Crystal record: HgBeP (P63/mmc)

This crystal was modelled from NaBeP (P63/mmc; itself a constructed crystal) by replacing Na by Hg.

Method
VASP relaxed the cell in r2SCAN, with PBE PAW potentials (Be, P, Hg), a 520 eV cutoff, Gaussian smearing of 0.1 eV. A copy was also relaxed with PBEsol (Quantum ESPRESSO), the machine-learned potential MACE-MPA-0 and revTPSS (VASP).

Computing times, on virtual CPUs of a shared Intel Xeon server
Method | k-points | One run
r2SCAN (VASP) | 12×12×5 | not given
r2SCAN (GPAW) | 12×12×5 | 98 s on 4 CPUs
PBEsol (Quantum ESPRESSO) | 12×12×5 | not given
revTPSS (VASP) | 12×12×5 | not given
HSE06 (VASP) | 7×7×3 | not given
MACE-MPA-0 | n/a | under 1 s on 1 CPU
One run is the wall time to compute the 6-atom cell from scratch, at fixed geometry with those k-points, plus any analysis of its bands, orbitals and charges, which differs between methods.

A machine-learned potential finds that this structure, once disturbed, distorts and gains at least 166 meV per atom. The formation energy's elemental references include orthorhombic P. The density of states is a broadened average over interpolated bands, and can be 20% or more from the value at the Fermi level itself.

Structure
The crystal is hexagonal (P63/mmc). Its primitive cell in fractional coordinates:
a, b, c = 3.66, 3.66, 9.279 Å; α, β, γ = 90°, 90°, 120°
Be 0.3333 0.6667 0.25
Be 0.6667 0.3333 0.75
Hg 0 0 0
Hg 0 0 0.5
P 0.3333 0.6667 0.75
P 0.6667 0.3333 0.25

Properties
Property | Method and value
Formation energy (eV/atom) | r2SCAN gives 0.091, PBEsol gives 0.080, MACE-MPA-0 gives 0.112, revTPSS gives 0.082
Volume per atom (Å³) | r2SCAN gives 17.94, PBEsol gives 16.82, MACE-MPA-0 gives 18.37, revTPSS gives 17.30
Density of states at E_F (states/eV per atom) | r2SCAN gives 0.31, PBEsol gives 0.28, revTPSS gives 0.29
Highest phonon at Γ (cm⁻¹) | MACE-MPA-0 gives 475

It has no band gap in r2SCAN, and the states at the Fermi level are mainly Hg s and P p. OptPBE-vdW in the program VASP disagrees on the highest TO phonon at Γ, giving 650 cm⁻¹.

Stability
At 0 K, optPBE-vdW in the program VASP finds it unstable, with imaginary vibration at the zone centre (down to 84i cm⁻¹). In r2SCAN it is unstable against its elements.